Relaxed structures from a DFT study of the C40 VSi2(0001) / 2.8 O atoms per nm² / C40 VSi2(0001) junction

They can include metastable forms and reference structures, such as a clean host or a free molecule. Learned potentials proposed many of the starting structures, and made any amorphous part.

The stack (O2Si80V40), relaxed in r2SCAN under constraints:
122
Lattice="9.0595 0 0 -4.5298 7.8458 0 0 0 33" pbc="T T F"
Si 3.397 0.685 6.5
Si 7.927 0.685 6.5
V 1.132 1.961 6.5
V 5.662 1.961 6.5
Si -1.132 3.238 6.5
Si 3.397 3.238 6.5
Si 1.132 4.608 6.5
Si 5.662 4.608 6.5
V -1.132 5.884 6.5
V 3.397 5.884 6.5
Si -3.397 7.161 6.5
Si 1.132 7.161 6.5
V 2.265 0 8.609
V 6.795 0 8.609
Si -0.027 1.323 8.609
Si 4.503 1.323 8.609
Si 2.292 2.6 8.609
Si 6.822 2.6 8.609
V 0 3.923 8.609
V 4.53 3.923 8.609
Si -2.292 5.246 8.609
Si 2.238 5.246 8.609
Si 0.027 6.523 8.609
Si 4.557 6.523 8.609
V -0.001 0.004 10.717
Si 2.298 1.324 10.71
Si 6.815 1.317 10.723
Si -0.032 2.602 10.707
Si 4.518 2.591 10.711
V 2.26 3.921 10.701
V 6.792 3.921 10.713
Si 0.012 5.253 10.718
Si 4.55 5.252 10.712
Si -2.281 6.519 10.714
Si 2.23 6.522 10.728
V 0.005 7.842 10.72
Si 3.409 0.668 12.83
V 1.117 1.95 12.788
Si -1.137 3.231 12.826
Si 3.413 3.305 12.773
Si 1.099 4.608 12.801
Si 5.699 4.628 12.798
V 3.398 5.879 12.839
Si -3.375 7.189 12.809
Si 7.925 0.675 12.855
V 5.654 1.971 12.856
V -1.135 5.904 12.856
Si 1.131 7.163 12.861
Si 2.511 2.39 14.741
V 4.701 3.804 14.819
Si 2.322 5.343 14.941
Si 4.619 6.653 14.898
V 2.274 0.019 14.981
Si 4.59 1.24 15.015
Si -0.004 1.346 14.983
Si 6.854 2.55 14.982
V -0.132 3.931 14.981
Si -2.333 5.287 14.996
Si 0.037 6.483 15.014
V 2.282 7.804 15.015
O 1.757 3.759 15.412
O 3.564 4.681 16.186
Si 2.262 1.322 17.129
Si 4.493 2.508 17.148
V 6.71 3.923 17.108
Si -2.277 6.568 17.118
V 4.481 7.837 17.123
Si 6.763 1.301 17.15
Si -0.143 2.561 17.176
Si -0.054 5.257 17.178
Si 2.105 6.57 17.216
V -0.045 7.838 17.155
Si 4.644 5.411 17.267
V 2.115 3.891 17.367
Si 3.339 0.687 19.271
Si 7.874 0.681 19.27
V 5.617 1.948 19.294
V 1.086 1.985 19.265
Si -1.206 3.248 19.275
Si 3.367 3.24 19.301
Si 1.038 4.642 19.346
Si 5.618 4.577 19.308
V -1.206 5.899 19.283
V 3.326 5.89 19.306
Si -3.457 7.166 19.268
Si 1.053 7.189 19.306
V 2.205 0.001 21.391
V 6.735 0.007 21.398
Si -0.08 1.327 21.392
Si 4.442 1.327 21.397
Si 2.227 2.602 21.394
Si 6.761 2.599 21.399
V -0.07 3.922 21.406
V 4.469 3.927 21.404
Si -2.352 5.253 21.402
Si 2.186 5.252 21.415
Si -0.044 6.524 21.403
Si 4.497 6.532 21.394
V 4.467 0.004 23.506
V 8.997 0.004 23.506
Si 2.23 1.327 23.506
Si 6.759 1.327 23.506
Si -0.089 2.603 23.506
Si 4.44 2.603 23.506
V 2.203 3.926 23.506
V 6.732 3.926 23.506
Si -0.035 5.25 23.506
Si 4.494 5.25 23.506
Si -2.354 6.526 23.506
Si 2.176 6.526 23.506
Si 3.335 0.688 25.615
Si 7.865 0.688 25.615
V 1.07 1.965 25.615
V 5.6 1.965 25.615
Si -1.195 3.241 25.615
Si 3.335 3.241 25.615
Si 1.07 4.611 25.615
Si 5.6 4.611 25.615
V -1.195 5.888 25.615
V 3.335 5.888 25.615
Si -3.46 7.164 25.615
Si 1.07 7.164 25.615

The stack (O2Si80V40), relaxed in r2SCAN under constraints:
122
Lattice="9.0595 0 0 -4.5298 7.8458 0 0 0 33" pbc="T T F"
Si 3.397 0.685 6.5
Si 7.927 0.685 6.5
V 1.132 1.961 6.5
V 5.662 1.961 6.5
Si -1.132 3.238 6.5
Si 3.397 3.238 6.5
Si 1.132 4.608 6.5
Si 5.662 4.608 6.5
V -1.132 5.884 6.5
V 3.397 5.884 6.5
Si -3.397 7.161 6.5
Si 1.132 7.161 6.5
V 2.265 0 8.609
V 6.795 0 8.609
Si -0.027 1.323 8.609
Si 4.503 1.323 8.609
Si 2.292 2.6 8.609
Si 6.822 2.6 8.609
V 0 3.923 8.609
V 4.53 3.923 8.609
Si -2.292 5.246 8.609
Si 2.238 5.246 8.609
Si 0.027 6.523 8.609
Si 4.557 6.523 8.609
V 9.044 0.004 10.706
Si 2.278 1.332 10.709
Si 6.816 1.33 10.725
Si -0.024 2.6 10.726
Si 4.506 2.598 10.728
V -2.26 3.923 10.718
V 2.272 3.925 10.723
Si 0.035 5.241 10.721
Si 4.554 5.241 10.721
Si -2.279 6.52 10.692
Si 2.244 6.516 10.714
V 0.003 7.842 10.702
Si 3.412 0.697 12.767
Si 7.929 0.683 12.845
V 1.141 1.943 12.849
Si 5.658 4.584 12.84
V -1.147 5.886 12.798
V 3.386 5.864 12.832
Si -3.435 7.121 12.752
Si 1.16 7.207 12.811
V 5.667 1.962 12.862
Si -1.127 3.243 12.855
Si 3.398 3.245 12.857
Si 1.133 4.599 12.851
V 2.159 0.046 14.714
Si 0.208 6.336 14.792
Si 4.54 6.529 14.932
Si -0.06 1.358 14.963
Si 4.56 1.374 14.975
Si 2.321 2.59 15.007
Si 6.841 2.626 14.986
V 4.548 3.93 14.987
V -0.003 3.951 15.018
Si 2.325 5.213 15.013
Si -2.317 5.262 14.961
V 2.328 7.843 15
O -0.585 7.623 15.554
O 1.94 0.06 16.688
Si 6.883 1.343 17.135
Si 4.605 2.629 17.12
V -2.226 3.939 17.126
V 2.292 3.922 17.145
Si 4.532 5.251 17.114
Si 2.245 6.519 17.145
Si 0.04 2.596 17.15
Si 0.076 5.247 17.188
V 4.514 7.834 17.162
V 4.698 0.094 17.387
Si 2.499 1.519 17.404
Si -2.396 6.345 17.388
Si 7.956 0.699 19.303
V 5.691 1.95 19.284
V 1.146 1.985 19.349
Si -1.101 3.243 19.284
Si 3.432 3.261 19.306
Si 1.169 4.594 19.301
Si 5.681 4.594 19.293
V -1.095 5.897 19.327
V 3.429 5.865 19.298
Si 3.443 0.641 19.391
Si 1.217 7.134 19.365
Si -3.425 7.2 19.391
V 6.83 0.004 21.439
Si -0.001 1.326 21.439
Si 4.557 1.337 21.442
Si 2.329 2.602 21.434
Si 6.849 2.607 21.421
V 0.029 3.924 21.426
V 4.561 3.928 21.432
Si -2.269 5.246 21.422
Si 2.27 5.245 21.426
Si 0.055 6.521 21.444
Si 4.564 6.509 21.444
V 2.297 0.003 21.454
V 0.031 0.001 23.542
V 4.561 0.001 23.542
Si 2.323 1.324 23.542
Si 6.853 1.324 23.542
Si 0.004 2.601 23.542
Si 4.534 2.601 23.542
V -2.234 3.924 23.542
V 2.296 3.924 23.542
Si 0.058 5.247 23.542
Si 4.588 5.247 23.542
Si -2.261 6.523 23.542
Si 2.269 6.523 23.542
Si 3.429 0.686 25.651
Si 7.958 0.686 25.651
V 1.164 1.962 25.651
V 5.693 1.962 25.651
Si -1.101 3.239 25.651
Si 3.429 3.239 25.651
Si 1.164 4.609 25.651
Si 5.693 4.609 25.651
V -1.101 5.885 25.651
V 3.429 5.885 25.651
Si -3.366 7.162 25.651
Si 1.164 7.162 25.651

The stack (O2Si80V40), relaxed in r2SCAN under constraints:
122
Lattice="9.0595 0 0 -4.5298 7.8458 0 0 0 33" pbc="T T F"
Si 3.397 0.685 6.5
Si 7.927 0.685 6.5
V 1.132 1.961 6.5
V 5.662 1.961 6.5
Si -1.132 3.238 6.5
Si 3.397 3.238 6.5
Si 1.132 4.608 6.5
Si 5.662 4.608 6.5
V -1.132 5.884 6.5
V 3.397 5.884 6.5
Si -3.397 7.161 6.5
Si 1.132 7.161 6.5
V 2.265 0 8.609
V 6.795 0 8.609
Si -0.027 1.323 8.609
Si 4.503 1.323 8.609
Si 2.292 2.6 8.609
Si 6.822 2.6 8.609
V 0 3.923 8.609
V 4.53 3.923 8.609
Si -2.292 5.246 8.609
Si 2.238 5.246 8.609
Si 0.027 6.523 8.609
Si 4.557 6.523 8.609
V 4.536 0.002 10.74
Si 2.292 1.327 10.723
Si 6.738 1.329 10.681
Si -0.019 2.614 10.722
Si 4.492 2.611 10.724
V -2.258 3.926 10.723
V 2.26 3.923 10.735
Si 0.019 5.244 10.736
Si 4.568 5.244 10.713
Si -2.278 6.517 10.716
Si 2.249 6.51 10.693
V -4.515 7.837 10.67
Si 8.032 0.943 12.589
Si 5.653 4.601 12.848
V 3.41 5.806 12.801
Si 1.038 7.123 12.818
Si -3.374 7.207 12.813
Si 3.39 0.698 12.855
V 1.135 1.964 12.864
V 5.635 2.047 12.86
Si 3.397 3.238 12.854
Si -1.162 3.309 12.909
Si 1.121 4.615 12.888
V -1.157 5.881 12.858
O 2.641 7.582 13.417
Si 4.796 6.372 14.874
Si 4.456 1.339 14.987
Si 0.236 1.419 15.024
Si 2.346 2.639 15.013
Si 6.782 2.597 15.049
V -0.02 3.9 15.033
V 4.501 3.949 15.012
Si -2.205 5.189 15.032
Si -0.015 6.504 14.994
V -2.192 7.826 15.001
Si 2.193 5.22 15.072
V 1.998 7.843 15.298
O 3.917 7.792 15.333
V 4.523 0.008 17.135
Si 2.262 1.321 17.135
Si -2.333 6.515 17.142
Si -0.083 2.582 17.171
Si 4.464 2.62 17.163
V 2.218 3.889 17.172
V 6.762 3.936 17.169
Si -0.032 5.217 17.167
Si 4.51 5.247 17.158
Si 6.763 1.383 17.256
Si 2.165 6.447 17.257
V 4.475 7.844 17.264
Si 3.357 0.667 19.277
Si 7.886 0.676 19.325
V 1.09 1.936 19.273
V 5.609 1.966 19.308
Si -1.178 3.24 19.295
Si 3.353 3.226 19.286
Si 1.091 4.592 19.289
Si 5.616 4.598 19.287
V -1.175 5.866 19.286
V 3.364 5.882 19.309
Si -3.416 7.138 19.306
Si 1.074 7.17 19.304
Si -0.057 1.32 21.408
Si 4.456 1.315 21.404
Si 2.244 2.588 21.398
Si 6.778 2.589 21.407
V -0.044 3.915 21.407
V 4.485 3.912 21.405
Si -2.331 5.238 21.4
Si 2.195 5.236 21.404
Si -0.022 6.509 21.404
Si 4.516 6.511 21.41
V -2.304 7.837 21.407
V 2.221 7.835 21.412
Si 2.25 1.314 23.511
Si 6.779 1.314 23.511
Si -0.069 2.591 23.511
Si 4.46 2.591 23.511
V 2.223 3.914 23.511
V 6.752 3.914 23.511
Si -0.015 5.237 23.511
Si 4.514 5.237 23.511
Si -2.334 6.513 23.511
Si 2.196 6.513 23.511
V -0.042 7.837 23.511
V 4.487 7.837 23.511
Si 3.355 0.676 25.62
Si 7.885 0.676 25.62
V 1.09 1.952 25.62
V 5.62 1.952 25.62
Si -1.175 3.229 25.62
Si 3.355 3.229 25.62
Si 1.09 4.599 25.62
Si 5.62 4.599 25.62
V -1.175 5.875 25.62
V 3.355 5.875 25.62
Si -3.44 7.152 25.62
Si 1.09 7.152 25.62

The stack (O2Si80V40), relaxed in r2SCAN under constraints:
122
Lattice="9.0595 0 0 -4.5298 7.8458 0 0 0 33" pbc="T T F"
Si 3.397 0.685 6.5
Si 7.927 0.685 6.5
V 1.132 1.961 6.5
V 5.662 1.961 6.5
Si -1.132 3.238 6.5
Si 3.397 3.238 6.5
Si 1.132 4.608 6.5
Si 5.662 4.608 6.5
V -1.132 5.884 6.5
V 3.397 5.884 6.5
Si -3.397 7.161 6.5
Si 1.132 7.161 6.5
V 2.265 0 8.609
V 6.795 0 8.609
Si -0.027 1.323 8.609
Si 4.503 1.323 8.609
Si 2.292 2.6 8.609
Si 6.822 2.6 8.609
V 0 3.923 8.609
V 4.53 3.923 8.609
Si -2.292 5.246 8.609
Si 2.238 5.246 8.609
Si 0.027 6.523 8.609
Si 4.557 6.523 8.609
V 4.534 0.005 10.697
Si 2.275 1.334 10.711
Si 6.824 1.326 10.701
Si -0.019 2.601 10.725
Si 4.474 2.612 10.704
V 2.261 3.923 10.721
V 6.785 3.915 10.733
Si 0.031 5.245 10.719
Si 4.556 5.242 10.736
Si -2.293 6.516 10.714
Si 2.276 6.506 10.705
V -4.518 7.843 10.717
V 5.657 1.965 12.75
Si 1.168 7.159 12.744
Si 3.366 0.658 12.784
Si 7.986 0.682 12.808
Si -1.136 3.215 12.848
Si 1.13 4.582 12.848
V -1.138 5.866 12.811
Si -3.379 7.169 12.846
V 1.138 1.983 12.851
Si 3.389 3.263 12.863
Si 5.677 4.619 12.875
V 3.407 5.896 12.887
O 5.972 1.401 14.682
Si 0.25 6.345 14.764
Si 4.27 1.562 14.859
V 2.21 0.04 15.009
Si -0.04 1.343 14.989
Si 2.172 2.641 15.04
Si 6.779 2.88 15.021
V -0.031 3.933 15.012
V 4.506 3.988 15.014
Si -2.244 5.34 15.024
Si 4.634 6.494 15.008
V 2.469 7.654 14.955
Si 2.327 5.186 15.053
O -0.33 7.793 15.432
V 9.031 0.005 17.123
Si 2.259 1.355 17.198
Si -0.054 2.609 17.152
Si 4.49 2.599 17.152
V 2.235 3.922 17.182
V 6.766 3.914 17.172
Si 4.533 5.231 17.177
Si 0.006 5.25 17.159
Si -2.345 6.508 17.2
Si 2.212 6.511 17.158
Si 6.794 1.303 17.253
V 4.505 0.006 17.376
Si 7.919 0.68 19.3
V 5.627 1.949 19.33
V 1.099 1.981 19.295
Si -1.161 3.234 19.288
Si 3.377 3.254 19.29
Si 1.104 4.605 19.289
Si 5.647 4.615 19.292
V -1.146 5.917 19.3
V 3.381 5.878 19.288
Si 1.138 7.147 19.347
Si -3.434 7.181 19.292
Si 3.355 0.713 19.353
V 2.234 0.002 21.419
V 6.777 0.007 21.421
Si -0.045 1.331 21.415
Si 4.485 1.333 21.431
Si 2.265 2.609 21.409
Si 6.8 2.609 21.412
V -0.023 3.926 21.41
V 4.506 3.932 21.411
Si -2.312 5.251 21.408
Si 2.219 5.25 21.407
Si -0.003 6.523 21.422
Si 4.531 6.526 21.41
V 4.507 0.007 23.521
V 9.037 0.007 23.521
Si 2.269 1.33 23.521
Si 6.799 1.33 23.521
Si -0.05 2.606 23.521
Si 4.48 2.606 23.521
V 2.242 3.93 23.521
V 6.772 3.93 23.521
Si 0.004 5.253 23.521
Si 4.534 5.253 23.521
Si -2.315 6.529 23.521
Si 2.215 6.529 23.521
Si 3.375 0.692 25.63
Si 7.904 0.692 25.63
V 1.11 1.968 25.63
V 5.64 1.968 25.63
Si -1.155 3.245 25.63
Si 3.375 3.245 25.63
Si 1.11 4.615 25.63
Si 5.64 4.615 25.63
V -1.155 5.891 25.63
V 3.375 5.891 25.63
Si -3.42 7.168 25.63
Si 1.11 7.168 25.63

The stack (O2Si80V40), relaxed in r2SCAN under constraints:
122
Lattice="9.0595 0 0 -4.5298 7.8458 0 0 0 33" pbc="T T F"
Si 3.397 0.685 6.5
Si 7.927 0.685 6.5
V 1.132 1.961 6.5
V 5.662 1.961 6.5
Si -1.132 3.238 6.5
Si 3.397 3.238 6.5
Si 1.132 4.608 6.5
Si 5.662 4.608 6.5
V -1.132 5.884 6.5
V 3.397 5.884 6.5
Si -3.397 7.161 6.5
Si 1.132 7.161 6.5
V 2.265 0 8.609
V 6.795 0 8.609
Si -0.027 1.323 8.609
Si 4.503 1.323 8.609
Si 2.292 2.6 8.609
Si 6.822 2.6 8.609
V 0 3.923 8.609
V 4.53 3.923 8.609
Si -2.292 5.246 8.609
Si 2.238 5.246 8.609
Si 0.027 6.523 8.609
Si 4.557 6.523 8.609
V 4.527 0.001 10.724
Si 2.289 1.317 10.73
Si 6.828 1.323 10.716
Si -0.003 2.588 10.708
Si 4.498 2.598 10.711
V -2.265 3.922 10.696
V 2.268 3.92 10.712
Si 0.024 5.249 10.706
Si 4.533 5.261 10.706
Si -2.3 6.524 10.728
Si 2.239 6.525 10.725
V 4.529 7.843 10.719
Si 7.931 0.662 12.845
V 5.644 1.938 12.802
Si 3.395 3.224 12.848
Si -1.118 3.281 12.758
Si 1.186 4.636 12.785
Si 5.604 4.569 12.759
V -1.124 5.872 12.824
Si 1.138 7.176 12.85
Si 3.398 0.681 12.867
V 1.13 1.974 12.866
V 3.399 5.904 12.854
Si -3.409 7.176 12.858
Si 6.996 2.406 14.746
V 0.135 3.832 14.761
Si -2.427 5.425 14.761
V 6.792 0.002 15.007
Si 0.044 1.296 15.031
Si 4.538 1.328 15.001
Si 2.321 2.583 15.017
V 4.485 3.937 14.987
Si 2.215 5.25 15.006
Si 0.046 6.522 14.964
Si 4.502 6.519 15.038
V -2.256 7.832 15.025
O 6.443 3.866 15.465
O -0.609 4.145 16.599
Si 6.82 1.334 17.144
Si 2.294 6.555 17.137
V -0.033 7.82 17.133
Si 2.282 1.3 17.165
Si -0.003 2.547 17.181
Si 4.441 2.568 17.189
V 2.298 3.928 17.152
Si 4.511 5.24 17.219
Si -2.346 6.508 17.191
V 4.518 7.84 17.165
V 6.662 3.878 17.438
Si 0.175 5.436 17.364
Si 3.373 0.681 19.297
Si 7.898 0.679 19.295
V 1.108 1.962 19.291
V 5.642 1.982 19.303
Si 3.37 3.241 19.308
Si 1.131 4.563 19.342
V 3.356 5.906 19.319
Si -3.431 7.186 19.311
Si 1.104 7.172 19.301
Si -1.147 3.227 19.386
Si 5.595 4.649 19.401
V -1.177 5.884 19.355
V 2.239 0.001 21.434
Si -0.054 1.325 21.425
Si 4.475 1.324 21.426
Si 2.257 2.594 21.427
Si 6.778 2.592 21.444
V 4.484 3.92 21.447
Si 2.215 5.254 21.439
Si 0.005 6.529 21.432
Si 4.524 6.528 21.431
V 2.242 7.845 21.43
V -0.027 3.928 21.451
Si -2.309 5.25 21.461
V 4.5 0.001 23.544
V 9.03 0.001 23.544
Si 2.262 1.324 23.544
Si 6.792 1.324 23.544
Si -0.057 2.601 23.544
Si 4.473 2.601 23.544
V 2.235 3.924 23.544
V 6.765 3.924 23.544
Si -0.003 5.247 23.544
Si 4.527 5.247 23.544
Si -2.322 6.524 23.544
Si 2.208 6.524 23.544
Si 3.367 0.686 25.653
Si 7.897 0.686 25.653
V 1.103 1.962 25.653
V 5.632 1.962 25.653
Si -1.162 3.239 25.653
Si 3.367 3.239 25.653
Si 1.103 4.609 25.653
Si 5.632 4.609 25.653
V -1.162 5.885 25.653
V 3.367 5.885 25.653
Si -3.427 7.162 25.653
Si 1.103 7.162 25.653

The stack (O2Si78V39), relaxed in r2SCAN under constraints:
119
Lattice="9.0595 0 0 -4.5298 7.8458 0 0 0 33" pbc="T T F"
Si 3.397 0.685 6.5
Si 7.927 0.685 6.5
V 1.132 1.961 6.5
V 5.662 1.961 6.5
Si -1.132 3.238 6.5
Si 3.397 3.238 6.5
Si 1.132 4.608 6.5
Si 5.662 4.608 6.5
V -1.132 5.884 6.5
V 3.397 5.884 6.5
Si -3.397 7.161 6.5
Si 1.132 7.161 6.5
V 2.265 0 8.609
V 6.795 0 8.609
Si -0.027 1.323 8.609
Si 4.503 1.323 8.609
Si 2.292 2.6 8.609
Si 6.822 2.6 8.609
V 0 3.923 8.609
V 4.53 3.923 8.609
Si -2.292 5.246 8.609
Si 2.238 5.246 8.609
Si 0.027 6.523 8.609
Si 4.557 6.523 8.609
V 9.054 0 10.727
Si 2.295 1.318 10.69
Si 6.812 1.323 10.719
Si -0.04 2.61 10.712
Si 4.524 2.601 10.718
V -2.258 3.922 10.719
V 2.266 3.924 10.732
Si 0.035 5.24 10.725
Si 4.554 5.237 10.701
Si -2.27 6.52 10.703
Si 2.224 6.53 10.726
V 0.011 7.843 10.715
V 1.148 1.938 12.75
Si 3.408 0.701 12.804
Si 7.931 0.735 12.836
V 5.674 1.972 12.838
Si 3.376 3.215 12.824
Si 5.666 4.629 12.821
V -1.15 5.885 12.811
V 3.388 5.877 12.777
Si -3.396 7.146 12.802
Si -1.107 3.273 12.916
Si 1.049 4.494 12.923
Si 1.105 7.099 12.89
Si 4.616 0.531 14.901
Si 0.116 1.2 14.899
O 5.528 1.998 14.9
Si 2.277 2.511 14.897
V 4.523 3.882 14.914
Si -2.052 4.385 14.898
Si 2.338 5.183 14.903
O -1.314 5.931 14.897
Si 4.574 6.434 14.901
V 2.429 7.747 14.911
V -2.257 7.77 14.908
Si -1.104 3.266 16.872
Si 1.055 4.496 16.88
Si 1.09 7.073 16.907
Si 3.419 0.696 17
Si 7.951 0.751 16.968
V 5.68 1.968 16.972
Si 3.367 3.199 16.979
Si 5.68 4.628 16.978
V -1.145 5.88 16.997
V 3.398 5.865 17.03
Si -3.402 7.132 17.003
V 1.159 1.931 17.057
Si 2.272 1.255 19.112
Si 6.788 1.274 19.084
Si 4.551 2.633 19.081
Si -0.007 2.654 19.089
V -2.255 3.912 19.069
V 2.27 3.921 19.062
Si 0.011 5.194 19.077
Si 4.534 5.182 19.098
Si -2.244 6.551 19.099
Si 2.259 6.578 19.071
V -4.527 7.84 19.073
V 0.014 7.831 19.08
Si 1.158 0.625 21.195
Si 5.698 0.628 21.191
V -1.124 1.948 21.192
V 3.407 1.954 21.195
Si 1.12 3.272 21.186
Si 5.645 3.277 21.188
Si 3.425 4.55 21.19
Si -1.099 4.552 21.184
V 1.142 5.874 21.189
V 5.667 5.874 21.196
Si -1.149 7.199 21.194
Si 3.377 7.194 21.186
Si 3.378 0.627 23.297
Si 7.908 0.627 23.297
V 1.14 1.951 23.297
V 5.67 1.951 23.297
Si -1.098 3.274 23.297
Si 3.432 3.274 23.297
Si 1.113 4.55 23.297
Si 5.643 4.55 23.297
V -1.125 5.873 23.297
V 3.405 5.873 23.297
Si -3.363 7.197 23.297
Si 1.167 7.197 23.297
Si 2.272 1.266 25.406
Si 6.802 1.266 25.406
Si 0.007 2.635 25.406
Si 4.537 2.635 25.406
V -2.257 3.912 25.406
V 2.272 3.912 25.406
Si 0.007 5.188 25.406
Si 4.537 5.188 25.406
Si -2.257 6.558 25.406
Si 2.272 6.558 25.406
V -4.522 7.835 25.406
V 0.007 7.835 25.406

The stack (O2Si80V40), relaxed in r2SCAN under constraints:
122
Lattice="9.0595 0 0 -4.5298 7.8458 0 0 0 33" pbc="T T F"
Si 3.397 0.685 6.5
Si 7.927 0.685 6.5
V 1.132 1.961 6.5
V 5.662 1.961 6.5
Si -1.132 3.238 6.5
Si 3.397 3.238 6.5
Si 1.132 4.608 6.5
Si 5.662 4.608 6.5
V -1.132 5.884 6.5
V 3.397 5.884 6.5
Si -3.397 7.161 6.5
Si 1.132 7.161 6.5
V 2.265 0 8.609
V 6.795 0 8.609
Si -0.027 1.323 8.609
Si 4.503 1.323 8.609
Si 2.292 2.6 8.609
Si 6.822 2.6 8.609
V 0 3.923 8.609
V 4.53 3.923 8.609
Si -2.292 5.246 8.609
Si 2.238 5.246 8.609
Si 0.027 6.523 8.609
Si 4.557 6.523 8.609
V 0 0 10.701
V 4.53 0 10.717
Si 2.306 1.324 10.709
Si 6.801 1.339 10.718
Si -0.041 2.599 10.709
Si 4.523 2.583 10.717
V -2.265 3.923 10.717
V 2.265 3.923 10.701
Si 4.571 5.247 10.709
Si 0.007 5.262 10.717
Si -2.271 6.506 10.717
Si 2.223 6.522 10.709
Si 7.894 0.663 12.783
V 1.132 1.961 12.778
Si 3.431 3.26 12.783
Si 1.099 4.585 12.783
V 3.397 5.884 12.778
Si -3.364 7.183 12.783
Si 3.411 0.658 12.865
V 5.662 1.961 12.885
Si -1.145 3.265 12.865
Si 5.676 4.58 12.865
V -1.132 5.884 12.885
Si 1.119 7.188 12.865
Si -0.118 1.578 14.767
Si 2.384 2.344 14.766
Si 2.146 5.502 14.766
Si 4.649 6.266 14.765
V 6.848 0.041 15.039
V 4.477 3.881 15.039
V 0.053 3.964 15.039
V -2.318 7.804 15.039
Si 4.544 1.316 15.066
Si 6.781 2.607 15.066
Si -2.251 5.239 15.066
Si -0.013 6.53 15.066
O 2.265 3.923 15.469
O 4.529 7.845 15.469
V 4.53 0 17.176
Si 6.83 1.339 17.234
Si 2.298 1.351 17.214
Si -0.033 2.572 17.214
Si 4.494 2.584 17.234
V -2.265 3.923 17.176
Si 0.035 5.262 17.234
Si 4.563 5.274 17.214
Si -2.3 6.507 17.234
Si 2.232 6.495 17.214
V 0 0 17.433
V 2.265 3.923 17.433
Si 3.401 0.669 19.338
V 5.662 1.961 19.345
Si -1.136 3.253 19.338
Si 5.666 4.592 19.338
V -1.132 5.884 19.345
Si 1.129 7.176 19.338
Si 7.907 0.709 19.405
V 1.132 1.961 19.366
Si 3.418 3.213 19.405
Si 1.112 4.632 19.405
V 3.397 5.884 19.366
Si -3.377 7.136 19.405
V 6.788 0.001 21.482
Si -0.02 1.326 21.484
Si 4.506 1.321 21.467
Si 2.285 2.597 21.484
Si 6.819 2.601 21.467
V -0.006 3.924 21.482
V 4.536 3.922 21.482
Si -2.289 5.244 21.467
Si 2.245 5.249 21.484
Si 0.024 6.524 21.467
Si 4.55 6.519 21.484
V -2.259 7.845 21.482
V 0 0 23.584
V 4.53 0 23.584
Si 2.292 1.323 23.584
Si 6.822 1.323 23.584
Si -0.027 2.599 23.584
Si 4.503 2.599 23.584
V -2.265 3.923 23.584
V 2.265 3.923 23.584
Si 0.027 5.246 23.584
Si 4.557 5.246 23.584
Si -2.292 6.522 23.584
Si 2.238 6.522 23.584
Si 3.397 0.685 25.693
Si 7.927 0.685 25.693
V 1.132 1.961 25.693
V 5.662 1.961 25.693
Si -1.133 3.238 25.693
Si 3.397 3.238 25.693
Si 1.132 4.608 25.693
Si 5.662 4.608 25.693
V -1.133 5.884 25.693
V 3.397 5.884 25.693
Si -3.397 7.161 25.693
Si 1.132 7.161 25.693

The stack (O2Si80V40), relaxed in r2SCAN under constraints:
122
Lattice="9.0595 0 0 -4.5298 7.8458 0 0 0 33" pbc="T T F"
Si 3.397 0.685 6.5
Si 7.927 0.685 6.5
V 1.132 1.961 6.5
V 5.662 1.961 6.5
Si -1.132 3.238 6.5
Si 3.397 3.238 6.5
Si 1.132 4.608 6.5
Si 5.662 4.608 6.5
V -1.132 5.884 6.5
V 3.397 5.884 6.5
Si -3.397 7.161 6.5
Si 1.132 7.161 6.5
V 2.265 0 8.609
V 6.795 0 8.609
Si -0.027 1.323 8.609
Si 4.503 1.323 8.609
Si 2.292 2.6 8.609
Si 6.822 2.6 8.609
V 0 3.923 8.609
V 4.53 3.923 8.609
Si -2.292 5.246 8.609
Si 2.238 5.246 8.609
Si 0.027 6.523 8.609
Si 4.557 6.523 8.609
V 4.536 0.001 10.711
Si 2.285 1.326 10.709
Si 6.819 1.322 10.726
Si -0.02 2.597 10.709
Si 4.506 2.602 10.726
V 2.271 3.924 10.711
V 6.789 3.922 10.711
Si 0.02 5.249 10.709
Si 4.554 5.244 10.726
Si -2.285 6.52 10.709
Si 2.241 6.524 10.726
V 4.524 7.845 10.711
Si 3.418 0.71 12.788
V 1.132 1.962 12.827
V 5.662 1.962 12.848
Si -1.153 3.214 12.788
Si 1.153 4.633 12.788
V -1.133 5.884 12.827
V 3.397 5.884 12.848
Si -3.418 7.137 12.788
Si 7.923 0.67 12.855
Si 3.401 3.253 12.855
Si 5.658 4.593 12.855
Si 1.136 7.176 12.855
V 2.265 0.001 14.76
V 0 3.924 14.76
V 6.794 0 15.017
Si 4.494 1.339 14.959
Si -0.033 1.351 14.979
Si 2.298 2.572 14.979
Si 6.83 2.584 14.959
V 4.53 3.923 15.017
Si -2.298 5.274 14.979
Si 2.23 5.262 14.959
Si 0.033 6.495 14.979
Si 4.565 6.507 14.959
O 2.264 -0.001 16.724
O -0.001 3.922 16.724
Si 6.781 1.316 17.127
Si 4.544 2.608 17.128
Si 4.516 5.239 17.127
Si 2.278 6.531 17.128
V 4.478 0.042 17.155
V -2.211 3.882 17.154
V 2.213 3.965 17.155
V -4.476 7.805 17.154
Si 2.384 1.579 17.425
Si -0.119 2.344 17.428
Si 0.119 5.502 17.425
Si -2.384 6.267 17.428
Si 7.914 0.658 19.328
V 5.663 1.962 19.308
Si 3.411 3.265 19.328
Si 5.65 4.581 19.328
V 3.398 5.885 19.308
Si 1.146 7.188 19.328
Si 3.431 0.663 19.409
V 1.134 1.962 19.415
Si -1.165 3.261 19.41
Si 1.166 4.586 19.409
V -1.131 5.885 19.415
Si -3.43 7.184 19.41
V 2.265 0 21.492
V 6.795 0 21.476
Si -0.041 1.324 21.484
Si 4.524 1.339 21.475
Si 2.307 2.599 21.484
Si 6.802 2.583 21.476
V 0 3.923 21.492
V 4.53 3.923 21.476
Si -2.306 5.247 21.484
Si 2.259 5.262 21.475
Si 0.042 6.522 21.484
Si 4.537 6.506 21.476
V 0 -0.001 23.584
V 4.53 -0.001 23.584
Si 2.292 1.323 23.584
Si 6.822 1.323 23.584
Si -0.027 2.599 23.584
Si 4.503 2.599 23.584
V -2.264 3.922 23.584
V 2.265 3.922 23.584
Si 0.027 5.246 23.584
Si 4.557 5.246 23.584
Si -2.291 6.522 23.584
Si 2.238 6.522 23.584
Si 3.398 0.684 25.693
Si 7.928 0.684 25.693
V 1.133 1.961 25.693
V 5.663 1.961 25.693
Si -1.132 3.237 25.693
Si 3.398 3.237 25.693
Si 1.133 4.607 25.693
Si 5.663 4.607 25.693
V -1.132 5.884 25.693
V 3.398 5.884 25.693
Si -3.397 7.16 25.693
Si 1.133 7.16 25.693
